Relaxed surfaces of ZnBeS2 (Pna21)

Miller indices refer to the conventional cell with roughly a = 6.3 Å, b = 7.3 Å, c = 5.9 Å. A slab's termination, or an adsorbate's site, needn't be the most stable one. Unless it was free, the lattice is the bulk crystal's, which may come from another functional.

A (010) slab (8 Be, 16 S and 8 Zn atoms), relaxed in r2SCAN:
32
Lattice="5.9496 0 0 0 6.2384 0 0 0 26.8523" pbc="T T F"
S 2.349 3.692 6.877
S 5.049 5.884 7.11
Zn 0.206 3.966 7.462
Be 3.131 5.429 7.504
S 2.082 0.419 8.768
Be 5.876 0.467 8.838
Zn 2.948 2.584 8.811
S 5.273 2.505 9.01
S 5.266 5.626 10.588
Be 5.909 3.596 10.721
Zn 2.937 5.696 10.734
S 2.088 3.53 10.799
S 5.056 2.703 12.416
Zn 5.915 0.546 12.503
Be 2.933 2.644 12.513
S 2.289 0.623 12.639
S 2.289 3.742 14.214
Zn 5.915 3.665 14.35
Be 2.933 5.764 14.339
S 5.056 5.822 14.437
S 2.088 0.41 16.053
Be 5.909 0.477 16.132
Zn 2.937 2.576 16.118
S 5.266 2.507 16.264
S 5.273 5.624 17.842
Be 5.876 3.586 18.015
Zn 2.948 5.703 18.041
S 2.082 3.539 18.084
Be 3.131 2.309 19.349
Zn 0.206 0.846 19.391
S 5.049 2.765 19.743
S 2.349 0.573 19.975

A (100) slab (8 Be, 16 S and 8 Zn atoms), relaxed in r2SCAN:
32
Lattice="5.9496 0 0 0 7.251 0 0 0 24.5307" pbc="T T F"
S 5.363 6.235 6.872
S 5.077 2.835 7.06
Zn 3.249 6.324 7.477
Be 3.189 2.751 7.603
Zn 5.857 0.908 8.03
S 2.086 4.425 7.976
Be 5.849 4.54 7.984
S 2.277 1.018 8.211
S 5.261 4.64 10.075
Zn 2.938 4.522 10.197
S 5.051 0.791 10.268
Be 2.935 0.904 10.261
S 2.067 6.452 11.134
Zn 5.894 2.722 11.228
Be 5.886 6.339 11.167
S 2.274 2.603 11.33
S 5.249 6.229 13.201
Zn 2.919 6.347 13.302
Be 2.912 2.713 13.364
S 5.042 2.827 13.397
Zn 5.913 0.896 14.333
S 2.076 4.416 14.263
Be 5.91 4.529 14.27
S 2.286 1.014 14.456
S 5.252 4.644 16.32
Be 2.875 0.915 16.547
Zn 2.882 4.533 16.501
S 5.061 0.799 16.554
Be 0.214 6.377 16.928
Zn 0.275 2.698 17.053
S 2.102 6.461 17.47
S 2.388 2.61 17.659

A (110) slab (12 Be, 24 S and 12 Zn atoms), relaxed in r2SCAN with the first 18 atoms held:
48
Lattice="5.9496 0 0 0 9.5653 0 0 0 27.5224" pbc="T T F"
S 5.085 8.467 11.094
S 2.11 4.229 11.727
Be 5.937 4.358 11.699
S 5.085 2.48 12.131
Be 2.962 2.351 12.158
S 2.11 7.807 12.763
Be 5.937 7.76 12.887
S 5.296 5.758 13.162
Zn 2.971 5.713 13.293
Zn 5.946 1.644 14.122
S 2.321 1.78 14.097
S 5.296 8.998 14.49
Zn 2.971 9.134 14.465
Zn 5.946 5.064 15.294
S 2.321 5.019 15.425
Be 2.962 3.017 15.7
S 5.085 2.971 15.823
Be 5.937 8.426 16.428
S 2.112 0.164 6.92
S 5.076 7.947 7.34
Be 0.187 0.084 7.469
Be 3.14 8.262 7.802
S 2.112 3.789 7.92
S 5.28 1.701 8.432
Zn 2.898 1.706 8.451
Be 0.275 3.516 8.582
Zn 5.934 7.154 9.32
S 2.325 7.264 9.398
S 5.296 4.927 9.749
Zn 2.947 4.997 9.666
Zn 0.007 0.981 10.606
S 2.33 0.965 10.67
Be 2.959 8.528 10.989
S 2.116 8.317 16.459
Be 2.968 6.444 16.861
S 5.095 6.539 16.882
S 2.116 2.315 17.511
Be 5.926 2.323 17.67
S 5.305 0.278 17.887
Zn 2.977 0.217 18.085
Zn 3.257 3.805 18.792
S 2.304 5.875 18.836
Zn 5.884 5.646 18.964
S 5.366 3.433 19.334
Zn 0.22 8.752 19.722
Be 3.23 7.34 19.98
S 2.372 9.142 20.214
S 5.084 7.024 20.642

A (320) slab (24 Be, 48 S and 24 Zn atoms), relaxed in r2SCAN:
96
Lattice="5.9496 0 0 0 25.0773 0 0 0 23.2484" pbc="T T F"
S 5.3 22.462 6.919
S 2.052 24.614 6.885
S 5.028 3.749 7.047
S 2.058 5.588 6.978
S 5.312 15.996 7.001
S 5.043 9.794 7.138
S 2.338 18.533 7.07
S 2.348 12.026 7.155
Be 0.125 5.406 7.507
Zn 0.165 11.718 7.533
Zn 3.184 16.486 7.478
Zn 0.218 17.996 7.532
Zn 3.148 22.746 7.471
Be 0.189 24.195 7.493
Be 3.096 3.981 7.567
Be 3.133 10.226 7.578
S 2.076 8.906 8.731
Zn 2.906 0.478 8.804
Zn 2.918 6.733 8.783
S 5.259 6.8 8.779
Be 5.879 8.842 8.792
Be 5.901 15.139 8.811
S 5.253 0.351 8.9
Zn 5.884 2.609 8.852
Be 2.932 13.059 8.877
S 5.064 13.199 8.928
S 2.091 15.005 8.854
Be 2.915 19.331 8.91
Zn 5.901 21.446 8.899
S 2.275 2.726 8.97
S 5.054 19.284 9.07
S 2.281 21.357 9.092
S 5.257 9.749 10.647
S 5.26 16.223 10.573
S 2.074 18.308 10.583
Zn 2.928 9.885 10.692
S 2.287 12.139 10.717
Zn 2.926 16.138 10.723
Be 5.894 18.251 10.723
S 2.073 24.39 10.684
Be 5.895 24.518 10.731
S 5.051 3.565 10.835
Be 2.925 3.652 10.785
S 2.289 5.677 10.822
Zn 5.91 5.726 10.77
Zn 5.905 12.001 10.755
Be 2.918 22.457 10.806
S 5.045 22.586 10.772
S 5.264 0.53 12.427
S 2.076 2.643 12.413
Be 5.893 8.828 12.442
Zn 2.935 0.481 12.478
Be 5.9 2.556 12.463
Be 2.92 6.767 12.518
S 2.071 8.698 12.476
Be 2.919 13.034 12.525
Zn 5.901 15.147 12.525
S 5.262 19.146 12.532
Zn 2.93 19.284 12.493
S 5.047 6.895 12.564
Zn 5.903 21.4 12.556
S 2.283 21.536 12.601
S 5.049 12.977 12.665
S 2.285 15.062 12.675
S 5.256 9.928 14.157
S 2.079 12.001 14.178
S 5.25 3.482 14.278
S 2.278 5.857 14.349
Zn 2.926 9.838 14.349
Be 5.89 11.954 14.338
S 2.09 18.086 14.321
Zn 2.91 3.599 14.397
Zn 5.881 5.73 14.444
Be 2.926 16.145 14.437
S 5.065 16.28 14.395
Be 5.907 18.226 14.371
Be 2.904 22.443 14.456
S 5.051 22.379 14.517
S 2.284 24.484 14.469
Zn 5.893 24.552 14.465
Be 3.1 0.802 15.741
Be 0.121 2.227 15.682
Zn 3.193 13.289 15.716
Zn 3.14 19.567 15.716
Be 0.158 21.059 15.671
Be 3.164 7.089 15.755
Zn 0.173 8.539 15.778
Zn 0.209 14.799 15.77
S 5.322 19.258 16.093
S 2.068 21.491 16.111
S 2.054 2.459 16.201
S 5.312 12.752 16.179
S 2.337 15.289 16.248
S 5.033 0.62 16.27
S 2.325 8.823 16.33
S 5.027 6.671 16.363

A (210) slab (16 Be, 32 S and 16 Zn atoms), relaxed in r2SCAN with the first 24 atoms held:
64
Lattice="5.9496 0 0 0 15.787 0 0 0 25.1014" pbc="T T F"
S 5.296 15.613 10.464
Zn 2.971 15.531 10.575
S 2.11 1.9 10.697
Be 5.937 1.819 10.8
Be 2.962 6.002 11.351
S 5.085 6.134 11.363
S 2.11 7.923 11.502
Be 5.937 8.054 11.514
Be 2.962 12.238 12.064
S 5.085 12.156 12.168
Zn 5.946 14.312 12.29
S 2.321 14.23 12.401
S 5.296 2.519 12.701
Zn 2.971 2.656 12.718
Zn 5.946 4.739 13.012
S 2.321 4.876 13.029
S 5.296 8.952 13.329
Zn 2.971 8.87 13.44
S 2.11 11.026 13.562
Be 5.937 10.945 13.666
Be 2.962 15.128 14.216
S 5.085 15.26 14.228
S 2.11 1.262 14.367
Be 5.937 1.393 14.379
S 5.354 15.775 6.881
S 2.371 2.505 7.228
Zn 3.237 0.438 7.405
S 5.34 6.463 7.525
Zn 0.252 1.914 7.629
S 2.091 8.606 7.75
Zn 3.186 6.678 8.095
Be 0.224 8.123 8.296
S 5.088 12.742 8.385
S 2.11 14.581 8.58
Be 5.872 14.66 8.577
Be 3.19 12.889 8.911
Be 2.953 3.101 9.143
S 5.093 3.043 9.29
Zn 5.939 5.216 9.372
S 2.321 5.1 9.533
S 5.293 9.193 9.832
Zn 2.943 9.304 9.772
Zn 5.913 11.463 10.08
S 2.312 11.539 10.167
Be 2.935 5.524 14.986
S 5.081 5.496 15.051
Zn 5.923 7.669 15.229
S 2.314 7.563 15.262
Zn 2.939 11.746 15.649
S 5.284 11.656 15.558
S 2.318 13.998 15.901
Zn 5.917 13.878 15.953
Be 0.218 4.122 16.075
S 5.277 2.29 16.207
Zn 2.905 2.278 16.365
S 2.115 4.418 16.535
Be 3.131 8.808 16.679
Be 0.154 10.237 16.795
S 5.068 8.569 17.172
S 2.09 10.407 17.318
Be 3.213 15.08 17.423
Zn 0.248 0.708 17.633
S 5.076 14.588 17.974
S 2.39 0.95 18.195

A (120) slab (16 Be, 32 S and 16 Zn atoms), relaxed in r2SCAN:
64
Lattice="5.9496 0 0 0 14.4308 0 0 0 24.6853" pbc="T T F"
S 2.099 14.399 6.867
S 2.38 3.771 6.956
S 2.104 10.652 7.062
S 2.387 7.234 7.151
Zn 0.28 3.595 7.585
Zn 0.238 7.264 7.601
Be 0.216 10.814 7.593
Be 0.271 14.36 7.576
Zn 2.88 1.788 8.024
Zn 2.865 12.579 8.037
S 5.255 12.601 8.026
Be 2.889 5.442 8.104
Be 2.87 9.028 8.109
S 5.055 9.172 8.095
S 5.25 1.63 8.217
S 5.058 5.416 8.301
S 2.076 5.357 10.095
S 2.282 9.137 10.191
S 2.08 1.635 10.273
Be 5.911 1.744 10.268
Be 5.907 5.347 10.262
Zn 5.911 9.018 10.309
Zn 5.916 12.636 10.319
S 2.288 12.631 10.366
S 5.257 3.549 11.164
Be 2.911 -0.001 11.3
S 5.041 0.118 11.269
Zn 2.924 3.547 11.269
Zn 2.919 7.172 11.253
Be 2.905 10.834 11.291
S 5.248 7.045 11.351
S 5.033 10.824 11.456
S 2.058 10.751 13.23
S 2.273 0.099 13.334
Zn 5.899 3.597 13.416
S 2.066 7.026 13.416
Be 5.886 7.145 13.386
Be 5.88 10.741 13.394
Zn 5.894 14.403 13.433
S 2.282 3.595 13.521
S 5.263 8.944 14.319
Be 2.933 1.797 14.423
Be 2.936 5.4 14.417
S 5.055 5.509 14.412
Zn 2.941 8.939 14.367
Zn 2.936 12.556 14.376
S 5.257 12.438 14.495
S 5.05 1.787 14.59
S 2.083 1.728 16.385
S 2.276 5.514 16.469
Be 5.863 1.702 16.581
Zn 5.84 8.995 16.649
S 2.08 12.402 16.591
Be 5.845 12.547 16.576
Zn 5.855 5.355 16.661
S 2.281 8.973 16.66
Zn 3.255 3.549 17.101
Be 3.246 7.215 17.109
Be 3.191 10.761 17.092
Zn 3.213 14.311 17.085
S 5.362 14.341 17.534
S 5.078 10.923 17.624
S 5.355 3.373 17.73
S 5.074 7.176 17.818

A (210) slab (32 Be, 64 S and 32 Zn atoms), relaxed in r2SCAN:
128
Lattice="5.9496 0 0 0 31.5739 0 0 0 25.7296" pbc="T T F"
S 5.32 -0.003 6.879
S 2.336 2.512 7.245
Zn 3.204 0.444 7.414
S 5.302 6.448 7.534
S 5.335 22.248 7.52
Zn 0.217 1.919 7.641
S 2.054 8.59 7.747
S 2.072 24.394 7.752
Zn 3.149 6.666 8.114
Zn 3.195 22.486 8.095
Be 0.191 8.105 8.304
Be 0.209 23.9 8.305
S 5.033 12.766 8.398
S 5.055 28.53 8.368
S 2.063 14.598 8.54
S 2.079 30.377 8.591
Be 5.842 30.447 8.566
Be 3.099 12.933 8.937
Be 3.162 28.686 8.918
Be 0.127 14.362 9.043
Be 2.915 3.107 9.159
S 5.057 18.768 9.166
S 5.054 3.04 9.306
Zn 5.857 20.905 9.335
Zn 5.903 5.209 9.383
S 2.275 20.912 9.528
S 2.283 5.101 9.565
Be 3.164 19.076 9.647
S 5.256 9.171 9.841
Zn 2.909 9.307 9.761
S 5.271 24.981 9.83
Zn 2.926 25.114 9.762
Zn 5.895 27.247 10.049
Zn 5.888 11.42 10.055
S 2.279 11.521 10.184
S 2.288 27.335 10.179
Zn 2.927 15.526 10.463
S 5.266 15.609 10.462
S 5.259 31.39 10.453
Zn 2.928 31.337 10.6
S 2.07 1.911 10.712
S 2.08 17.693 10.663
Be 5.883 17.652 10.706
Be 5.889 1.816 10.821
S 5.054 21.921 11.336
Be 2.919 5.998 11.394
S 5.047 6.131 11.373
Be 2.93 21.824 11.369
S 2.076 7.932 11.495
S 2.082 23.743 11.493
Be 5.901 23.843 11.52
Be 5.898 8.056 11.555
S 5.055 12.144 12.135
Be 2.928 12.232 12.095
S 5.06 27.931 12.137
Be 2.939 28.015 12.097
Zn 5.911 14.303 12.313
Zn 5.901 30.091 12.281
S 2.292 14.241 12.364
S 2.283 30.013 12.399
S 5.252 2.518 12.715
Zn 2.922 2.659 12.746
S 5.259 18.303 12.657
Zn 2.935 18.432 12.724
Zn 5.91 4.75 13.005
Zn 5.897 20.524 12.984
S 2.278 20.665 13.015
S 2.284 4.879 13.073
S 5.257 24.743 13.331
Zn 2.936 8.88 13.417
S 5.267 8.941 13.366
Zn 2.926 24.665 13.448
S 2.08 11.038 13.595
Be 5.903 10.951 13.635
Be 5.913 26.741 13.632
S 2.085 26.825 13.593
Be 2.923 15.127 14.175
S 5.05 15.25 14.235
Be 2.926 30.914 14.209
S 5.056 31.014 14.237
Be 5.894 17.184 14.335
S 2.08 1.262 14.394
Be 5.905 1.359 14.361
S 2.072 17.051 14.356
Be 2.914 21.367 14.909
Be 2.908 5.531 15.023
S 5.045 21.271 15.017
S 5.054 5.49 15.067
Zn 5.903 23.42 15.13
S 2.291 7.573 15.267
Zn 5.902 7.657 15.266
S 2.284 23.366 15.277
S 5.254 11.661 15.545
S 5.263 27.421 15.551
Zn 2.913 11.762 15.675
Zn 2.92 27.51 15.68
S 2.281 14.011 15.888
S 2.296 29.776 15.9
Zn 5.883 13.876 15.969
Zn 5.901 29.642 15.968
Be 0.189 4.107 16.083
S 5.25 2.271 16.202
S 5.258 18.082 16.164
Zn 2.928 17.974 16.347
Zn 2.882 2.278 16.394
S 2.079 20.142 16.424
S 2.082 4.415 16.563
Be 5.89 20.076 16.571
Be 3.102 8.821 16.686
Be 0.124 10.25 16.793
Be 0.187 26.07 16.811
S 5.054 24.38 17.138
S 5.037 8.584 17.19
Be 2.867 24.31 17.163
S 2.058 10.417 17.332
Be 3.166 15.078 17.426
S 2.08 26.227 17.362
Be 3.183 30.857 17.425
Zn 0.22 0.696 17.634
Zn 0.174 16.516 17.616
S 5.029 14.592 17.982
S 5.047 30.363 17.978
Zn 3.192 21.263 18.088
S 2.36 0.935 18.21
S 2.327 16.735 18.196
Zn 0.23 22.738 18.316
S 5.311 20.67 18.485
S 2.346 23.185 18.85

A (110) slab (24 Be, 48 S and 24 Zn atoms), relaxed in r2SCAN:
96
Lattice="5.9496 0 0 0 19.1306 0 0 0 28.5201" pbc="T T F"
S 2.357 16.921 6.875
S 5.316 14.411 7.298
Zn 0.251 16.461 7.423
Zn 3.19 14.996 7.674
S 2.382 0.991 8.185
S 2.355 10.554 8.204
Be 2.892 18.131 8.512
Zn 0.234 0.86 8.623
S 5.051 8.365 8.618
Zn 0.174 10.328 8.634
S 5.06 18.021 8.678
Be 3.138 8.868 8.966
S 2.091 4.237 9.213
Be 5.907 13.918 9.237
S 2.096 13.796 9.303
Be 2.867 2.362 9.682
S 5.05 2.498 9.713
Be 2.937 11.894 9.702
S 5.069 12.039 9.726
Be 0.197 4.217 9.773
S 2.087 7.788 10.348
Be 5.892 7.759 10.425
S 2.079 17.372 10.362
Be 5.904 17.306 10.507
Zn 2.924 5.641 10.801
S 5.268 5.751 10.787
S 5.262 15.307 10.763
Zn 2.927 15.274 10.912
S 2.285 1.784 11.684
Zn 5.91 11.219 11.749
S 2.291 11.345 11.684
Zn 5.912 1.641 11.76
S 5.264 8.992 12.081
Zn 2.935 9.127 12.074
S 5.25 18.562 12.09
Zn 2.918 18.707 12.059
Zn 5.922 5.077 12.935
Zn 5.903 14.628 12.898
S 2.293 5.026 13.006
S 2.279 14.578 13.033
Be 2.913 3.022 13.286
Be 2.922 12.574 13.294
S 5.042 2.98 13.431
S 5.043 12.536 13.438
S 2.069 8.286 14.049
Be 5.897 8.438 14.031
Be 5.898 17.991 14.031
S 2.069 17.862 14.058
Be 2.922 6.409 14.489
S 5.044 6.56 14.471
Be 2.923 15.986 14.489
S 5.044 16.115 14.463
S 2.068 2.31 15.082
S 2.067 11.867 15.089
Be 5.897 2.272 15.226
Be 5.888 11.824 15.234
S 5.254 0.268 15.487
S 5.268 9.82 15.514
Zn 2.929 0.218 15.622
Zn 2.947 9.77 15.585
Zn 5.91 5.72 16.446
S 2.289 5.854 16.439
S 2.276 15.415 16.43
Zn 5.893 15.27 16.461
S 5.266 3.501 16.836
Zn 2.935 3.627 16.771
S 5.26 13.062 16.836
Zn 2.937 13.205 16.76
Zn 5.901 18.703 17.608
S 2.293 9.095 17.733
Zn 5.899 9.206 17.719
S 2.287 18.67 17.757
Be 2.929 16.671 18.013
Be 2.917 7.087 18.095
S 5.062 7.059 18.172
S 5.054 16.605 18.158
Be 3.172 10.629 18.747
S 2.094 2.807 18.794
Be 5.912 2.953 18.819
S 2.075 12.348 18.807
Be 5.842 12.485 18.838
S 5.071 1.051 19.217
Be 2.933 0.928 19.283
S 5.066 10.61 19.307
Be 0.163 5.979 19.555
S 2.086 15.956 19.842
Zn 3.148 4.519 19.886
S 2.076 6.481 19.902
Zn 3.209 13.987 19.897
Be 5.867 15.846 20.008
S 5.33 4.292 20.316
S 5.357 13.855 20.335
Zn 0.215 18.981 20.846
Zn 3.226 17.516 21.097
S 2.342 0.436 21.222
S 5.332 17.056 21.645
